Relaxed point defects in Cd5Sn3Ge2N10 (Pna21)

Each is one defect in a periodic cell, named by the atoms that it adds and removes. Nearby atoms may have rearranged, and its site needn't be the most stable one. Unless it was free, the lattice is the bulk crystal's, which may come from another functional.

Sn in place of one N atom (Cd40Ge16N79Sn25, charge +2, atomic moments summing to 0.7 μB), loosely relaxed in r2SCAN:
160
Lattice="0 7.0537 -5.6118 0 7.0537 5.6118 29.4611 0 0" pbc="T T T"
N 6.179 7.84 -3.796
N 12.1 7.871 -3.733
N 0.387 7.828 -3.599
N 23.894 7.63 -3.529
N 0.749 4.475 -3.41
N 6.6 4.548 -3.408
N 24.122 4.467 -3.357
N 12.333 4.628 -3.392
N 3.479 5.931 -3.404
N 21.445 5.934 -3.37
N 9.276 6.018 -3.385
N 27.123 5.972 -3.402
N 18.276 4.655 -3.288
N 15.543 6.129 -3.316
Sn 18.686 8.312 -3.328
Sn 5.455 6.172 -2.856
Cd 2.527 7.937 -2.874
Cd 8.235 7.996 -2.857
Cd 5.453 9.739 -2.858
Cd 23.187 9.678 -2.852
Sn 26.111 4.303 -2.813
Ge 2.545 4.395 -2.848
Ge 8.377 4.453 -2.839
Sn 14.259 4.526 -2.759
Ge 23.261 6.009 -2.821
Sn 29.101 6.107 -2.831
Sn 11.226 6.258 -2.812
Cd 14.162 7.947 -2.817
Cd 26.104 7.869 -2.806
Cd 11.234 9.736 -2.817
Cd 28.98 9.72 -2.845
Sn 20.248 4.378 -2.722
Ge 17.24 6.019 -2.583
Cd 16.936 10.183 -2.521
Cd 21.136 7.773 -2.233
N 2.597 4.294 -0.975
N 8.495 4.331 -0.975
N 2.595 11.348 -0.975
N 8.494 11.389 -0.975
N 23.208 6.24 -0.947
N 26.138 4.122 -0.757
N 17.276 6.249 -0.756
N 29.071 6.235 -0.792
N 5.555 6.418 -0.805
N 11.352 6.452 -0.761
N 26.126 11.168 -0.754
N 14.304 11.439 -0.753
N 20.182 1.008 -0.739
N 16.998 2.591 -0.733
N 20.275 4.097 -0.676
N 14.268 4.392 -0.728
N 20.257 11.182 -0.674
N 2.348 1.018 -0.624
N 8.08 1.032 -0.595
N 25.967 1.065 -0.559
N 11.2 2.447 -0.565
N 5.394 2.467 -0.599
N 28.704 2.52 -0.586
N 2.35 8.072 -0.624
N 8.078 8.09 -0.595
N 13.915 8.076 -0.571
N 25.954 8.116 -0.553
N 5.394 9.523 -0.6
N 11.194 9.514 -0.555
N 22.791 9.477 -0.595
N 28.702 9.568 -0.597
N 13.956 1.018 -0.517
N 22.84 2.472 -0.415
N 17.007 9.624 -0.37
Sn 18.143 0.941 -0.297
N 20.174 8.065 -0.282
Cd 6.404 4.445 -0.061
Cd 3.417 6.169 -0.053
Cd 6.404 11.502 -0.061
Cd 3.415 13.222 -0.053
Sn 24.019 0.819 0.024
Sn 0.4 0.897 -0.026
Ge 6.289 0.91 -0.048
Ge 12.141 0.924 0.006
Ge 21.019 2.504 -0.023
Ge 26.933 2.599 -0.007
Sn 3.425 2.666 -0.045
Sn 9.205 2.662 -0.032
Sn 15.075 2.672 -0.005
Cd 0.526 4.338 -0.047
Cd 24.043 4.35 -0.006
Cd 12.109 4.457 -0.028
Cd 26.982 6.116 -0.038
Cd 9.188 6.227 -0.027
Cd 15.117 6.284 0.042
Sn 18.129 7.948 0.02
Sn 24.002 7.884 0.024
Sn 0.403 7.951 -0.027
Ge 6.288 7.965 -0.048
Ge 12.114 7.973 -0.004
Ge 26.935 9.648 -0.011
Sn 3.426 9.721 -0.045
Sn 9.2 9.721 -0.028
Cd 24.014 11.348 -0.01
Cd 0.522 11.388 -0.05
Cd 12.131 11.521 -0.029
Cd 21.153 13.195 -0.008
Cd 26.976 13.163 -0.039
Cd 9.201 13.282 -0.029
Cd 15.204 13.32 0.021
Cd 18.12 4.337 0.072
Cd 21.213 5.96 0.127
Sn 14.984 9.707 0.065
Ge 21.061 9.692 0.114
Cd 18.13 11.559 0.072
N 6.177 7.841 1.816
N 20.641 2.499 1.892
N 26.844 2.693 1.865
N 12.082 7.87 1.871
N 26.877 9.724 1.86
N 15.047 2.814 2.048
N 3.31 2.872 2.007
N 9.124 2.907 2.019
N 0.395 7.824 2.011
N 21.017 9.8 1.959
N 3.313 9.926 2.007
N 9.136 9.965 2.024
N 23.862 7.639 2.077
N 18.041 7.758 2.075
N 15.005 9.852 2.092
N 0.745 4.476 2.204
N 6.594 4.545 2.204
N 12.277 4.605 2.223
N 3.479 5.93 2.208
N 9.259 6.021 2.23
N 27.12 5.983 2.21
N 24.087 4.558 2.259
N 18.237 4.752 2.266
N 21.377 5.871 2.327
N 15.418 6.131 2.263
Cd 20.244 7.811 2.649
Cd 2.531 7.935 2.738
Cd 17.142 9.733 2.658
Sn 26.085 4.337 2.806
Ge 2.542 4.394 2.764
Ge 8.37 4.45 2.772
Sn 14.205 4.534 2.817
Sn 29.097 6.109 2.783
Sn 5.455 6.172 2.756
Ge 17.209 6.249 2.777
Sn 11.207 6.261 2.801
Cd 14.122 7.941 2.844
Cd 26.071 7.87 2.795
Cd 8.232 8.003 2.754
Cd 5.455 9.741 2.754
Cd 28.996 9.713 2.774
Cd 11.257 9.757 2.784
Sn 20.16 4.32 2.888
Ge 23.166 6.084 2.853
Cd 23.077 9.599 2.895
N 17.275 6.288 4.645
N 23.245 6.212 4.715
N 29.068 6.234 4.822
N 5.553 6.418 4.807
N 11.374 6.458 4.852

Sn in place of one Cd atom (Cd39Ge16N80Sn25, charge +2), relaxed in r2SCAN:
160
Lattice="0 7.0537 -5.6118 0 7.0537 5.6118 29.4611 0 0" pbc="T T T"
N 6.211 7.834 -3.791
N 12.133 7.824 -3.73
N 23.871 7.708 -3.558
N 0.385 7.861 -3.604
N 18.236 4.641 -3.477
N 18.079 7.689 -3.495
N 0.752 4.507 -3.408
N 6.632 4.542 -3.403
N 12.385 4.553 -3.369
N 24.045 4.597 -3.351
N 3.495 5.947 -3.403
N 9.324 5.991 -3.378
N 27.108 6.028 -3.409
N 21.35 6.027 -3.345
N 15.481 6.071 -3.338
Ge 2.549 4.412 -2.85
Sn 5.472 6.167 -2.854
Cd 2.522 7.952 -2.879
Cd 8.264 7.971 -2.857
Cd 5.466 9.736 -2.86
Cd 28.961 9.754 -2.85
Ge 8.408 4.431 -2.837
Sn 20.245 4.404 -2.771
Sn 26.045 4.386 -2.821
Sn 29.087 6.139 -2.836
Sn 11.276 6.198 -2.806
Ge 17.246 6.188 -2.787
Ge 23.161 6.157 -2.8
Cd 14.172 7.893 -2.785
Cd 20.25 7.89 -2.766
Cd 26.069 7.927 -2.832
Cd 11.274 9.7 -2.818
Cd 17.228 9.652 -2.797
Cd 23.062 9.686 -2.826
Sn 14.317 4.452 -2.748
N 2.609 4.309 -0.976
N 8.538 4.315 -0.971
N 2.609 11.362 -0.976
N 8.538 11.365 -0.971
N 17.347 6.272 -0.913
N 23.221 6.293 -0.934
N 26.12 4.175 -0.767
N 29.065 6.267 -0.794
N 5.578 6.41 -0.801
N 11.439 6.412 -0.754
N 26.122 11.23 -0.769
N 20.243 4.161 -0.724
N 14.361 4.33 -0.708
N 20.15 11.209 -0.677
N 14.363 11.389 -0.722
N 2.354 1.036 -0.624
N 8.109 1.014 -0.592
N 25.956 1.117 -0.575
N 11.238 2.414 -0.551
N 5.415 2.463 -0.596
N 28.698 2.557 -0.594
N 2.353 8.089 -0.625
N 8.114 8.067 -0.591
N 25.944 8.177 -0.572
N 5.416 9.516 -0.596
N 11.251 9.468 -0.55
N 22.792 9.601 -0.551
N 28.696 9.61 -0.595
N 13.98 0.98 -0.539
N 20.135 1.051 -0.508
N 17.069 2.434 -0.537
N 22.815 2.521 -0.538
N 14.02 8.036 -0.528
N 20.138 8.105 -0.509
N 17.17 9.663 -0.448
Cd 0.526 4.371 -0.053
Cd 6.433 4.44 -0.061
Cd 3.423 6.187 -0.055
Cd 0.527 11.423 -0.052
Cd 6.433 11.492 -0.061
Cd 3.422 13.24 -0.055
Sn 0.397 0.932 -0.034
Ge 6.31 0.903 -0.045
Ge 12.164 0.88 0.008
Sn 24.002 0.899 0
Sn 9.235 2.642 -0.026
Ge 21.046 2.622 0.023
Sn 3.438 2.68 -0.048
Ge 26.921 2.653 -0.022
Cd 12.179 4.413 -0.011
Cd 18.114 4.366 0.04
Cd 24.016 4.389 -0.011
Cd 21.201 6.117 0.017
Cd 9.242 6.211 -0.029
Cd 26.963 6.17 -0.05
Ge 12.185 7.938 0.01
Sn 0.396 7.986 -0.034
Ge 6.314 7.957 -0.045
Sn 23.985 7.962 -0.007
Sn 3.439 9.733 -0.048
Sn 9.242 9.694 -0.027
Ge 26.919 9.708 -0.022
Sn 18.185 11.438 0.026
Cd 24.025 11.444 -0.001
Cd 12.175 11.472 -0.011
Cd 21.228 13.22 0.016
Cd 26.971 13.221 -0.049
Cd 9.23 13.264 -0.027
Cd 15.163 13.294 0.041
Sn 18.188 0.843 0.072
Sn 15.093 2.6 0.056
Cd 15.222 6.218 0.055
Sn 18.194 7.869 0.064
Ge 21.047 9.646 0.054
Sn 15.092 9.681 0.067
N 6.212 7.835 1.821
N 20.927 2.736 1.896
N 26.837 2.751 1.851
N 12.143 7.826 1.882
N 20.913 9.781 1.904
N 26.836 9.806 1.851
N 3.327 2.89 2.006
N 9.166 2.887 2.025
N 23.861 7.711 2.047
N 0.386 7.862 2.008
N 3.327 9.944 2.005
N 9.169 9.941 2.024
N 15.137 2.73 2.1
N 18.067 7.651 2.122
N 15.152 9.8 2.098
N 0.752 4.507 2.203
N 6.631 4.543 2.209
N 12.379 4.553 2.242
N 3.495 5.947 2.209
N 9.324 5.992 2.231
N 27.108 6.03 2.202
N 18.218 4.588 2.318
N 24.051 4.601 2.253
N 21.347 6.023 2.291
N 15.493 6.075 2.325
Cd 2.522 7.953 2.734
Ge 2.549 4.412 2.762
Ge 8.408 4.432 2.774
Sn 14.312 4.445 2.847
Sn 20.214 4.404 2.808
Sn 26.047 4.386 2.788
Ge 17.273 6.119 2.839
Sn 29.087 6.14 2.775
Sn 5.472 6.167 2.757
Sn 11.276 6.201 2.804
Ge 23.163 6.153 2.808
Cd 14.183 7.903 2.822
Cd 26.064 7.928 2.775
Cd 8.266 7.971 2.755
Cd 17.232 9.637 2.849
Cd 5.466 9.735 2.752
Cd 11.276 9.701 2.795
Cd 23.062 9.68 2.809
Cd 28.96 9.754 2.762
Cd 20.237 7.884 2.855
N 23.233 6.284 4.675
N 17.426 6.136 4.784
N 29.07 6.266 4.816
N 5.576 6.409 4.811
N 11.418 6.405 4.858

Sn in place of one Cd atom (Cd39Ge16N80Sn25, charge +1, atomic moments summing to 0.7 μB), relaxed in r2SCAN:
160
Lattice="0 7.0537 -5.6118 0 7.0537 5.6118 29.4611 0 0" pbc="T T T"
N 6.209 7.835 -3.78
N 12.122 7.826 -3.731
N 23.887 7.705 -3.558
N 0.392 7.858 -3.594
N 18.239 4.643 -3.475
N 18.077 7.69 -3.517
N 0.754 4.507 -3.398
N 6.626 4.542 -3.393
N 12.38 4.555 -3.372
N 24.053 4.596 -3.352
N 3.497 5.945 -3.391
N 9.319 5.989 -3.371
N 21.362 6.03 -3.352
N 27.113 6.027 -3.402
N 15.479 6.074 -3.352
Cd 2.524 7.951 -2.867
Ge 2.548 4.411 -2.839
Ge 8.407 4.43 -2.83
Sn 20.241 4.408 -2.781
Sn 26.041 4.385 -2.817
Sn 14.324 4.452 -2.761
Sn 29.083 6.138 -2.827
Sn 5.474 6.168 -2.842
Sn 11.28 6.199 -2.805
Ge 17.25 6.189 -2.798
Ge 23.163 6.156 -2.801
Cd 14.184 7.89 -2.793
Cd 20.236 7.891 -2.779
Cd 26.062 7.929 -2.826
Cd 8.275 7.968 -2.849
Cd 5.47 9.735 -2.848
Cd 11.284 9.704 -2.816
Cd 17.231 9.659 -2.816
Cd 23.051 9.681 -2.827
Cd 28.958 9.752 -2.843
N 2.609 4.307 -0.965
N 8.524 4.312 -0.963
N 2.61 11.36 -0.965
N 8.523 11.363 -0.963
N 17.343 6.271 -0.927
N 23.237 6.29 -0.935
N 26.129 4.175 -0.763
N 29.067 6.265 -0.785
N 5.572 6.412 -0.789
N 11.416 6.414 -0.752
N 26.129 11.23 -0.764
N 20.266 4.164 -0.733
N 14.347 4.329 -0.72
N 20.166 11.21 -0.691
N 14.346 11.386 -0.731
N 2.354 1.034 -0.613
N 8.104 1.015 -0.583
N 25.964 1.117 -0.568
N 11.23 2.415 -0.551
N 17.066 2.443 -0.555
N 5.412 2.462 -0.584
N 28.705 2.556 -0.586
N 2.353 8.088 -0.614
N 8.107 8.067 -0.582
N 25.953 8.178 -0.565
N 5.413 9.515 -0.585
N 22.804 9.595 -0.554
N 28.703 9.609 -0.587
N 13.969 0.978 -0.547
N 20.141 1.056 -0.521
N 22.828 2.518 -0.541
N 13.999 8.034 -0.536
N 20.142 8.107 -0.52
N 11.239 9.469 -0.55
N 17.155 9.652 -0.482
Cd 6.432 11.493 -0.05
Sn 18.184 0.844 0.047
Sn 0.396 0.93 -0.024
Ge 6.311 0.904 -0.034
Ge 12.164 0.88 0.007
Sn 24 0.895 0
Sn 9.238 2.642 -0.021
Sn 15.097 2.599 0.041
Ge 21.052 2.622 0.016
Sn 3.438 2.678 -0.036
Ge 26.923 2.653 -0.016
Cd 0.522 4.369 -0.042
Cd 6.433 4.44 -0.05
Cd 12.188 4.417 -0.015
Cd 18.123 4.369 0.014
Cd 24.007 4.386 -0.011
Cd 21.192 6.125 0.006
Cd 3.422 6.185 -0.043
Cd 9.245 6.209 -0.022
Cd 15.232 6.219 0.035
Cd 26.954 6.171 -0.044
Ge 12.18 7.937 0.009
Sn 18.185 7.876 0.043
Sn 0.394 7.984 -0.024
Ge 6.314 7.957 -0.034
Sn 23.984 7.96 -0.006
Ge 21.048 9.648 0.043
Sn 3.438 9.731 -0.036
Sn 9.243 9.695 -0.021
Sn 15.096 9.674 0.049
Ge 26.92 9.708 -0.015
Cd 0.523 11.421 -0.042
Sn 18.177 11.44 0.01
Cd 24.013 11.44 -0.002
Cd 12.184 11.474 -0.014
Cd 3.421 13.239 -0.043
Cd 21.213 13.217 0.005
Cd 26.961 13.222 -0.043
Cd 9.236 13.262 -0.021
Cd 15.184 13.29 0.021
N 6.21 7.835 1.832
N 20.939 2.737 1.888
N 26.849 2.753 1.857
N 12.131 7.828 1.881
N 20.931 9.786 1.895
N 26.849 9.808 1.857
N 3.328 2.889 2.017
N 9.158 2.886 2.032
N 23.878 7.708 2.048
N 0.392 7.859 2.018
N 3.328 9.943 2.017
N 9.161 9.939 2.032
N 15.127 2.728 2.085
N 18.068 7.659 2.102
N 15.142 9.796 2.084
N 0.754 4.507 2.213
N 6.626 4.543 2.219
N 12.372 4.555 2.239
N 3.496 5.945 2.22
N 9.319 5.99 2.239
N 27.113 6.028 2.209
N 18.222 4.597 2.289
N 24.057 4.598 2.253
N 21.358 6.026 2.281
N 15.489 6.073 2.304
Cd 2.524 7.951 2.745
Ge 2.548 4.411 2.773
Ge 8.407 4.432 2.782
Sn 14.317 4.445 2.838
Sn 20.212 4.407 2.799
Sn 26.042 4.385 2.793
Ge 17.275 6.127 2.819
Sn 29.083 6.138 2.784
Sn 5.474 6.168 2.77
Sn 11.28 6.202 2.806
Ge 23.163 6.153 2.807
Cd 14.194 7.899 2.812
Cd 20.226 7.886 2.839
Cd 26.057 7.929 2.78
Cd 8.275 7.969 2.763
Cd 17.239 9.646 2.829
Cd 5.47 9.735 2.764
Cd 11.287 9.705 2.796
Cd 23.052 9.676 2.805
Cd 28.957 9.752 2.769
N 23.243 6.281 4.674
N 17.414 6.152 4.756
N 29.073 6.264 4.826
N 5.571 6.411 4.823
N 11.402 6.409 4.86
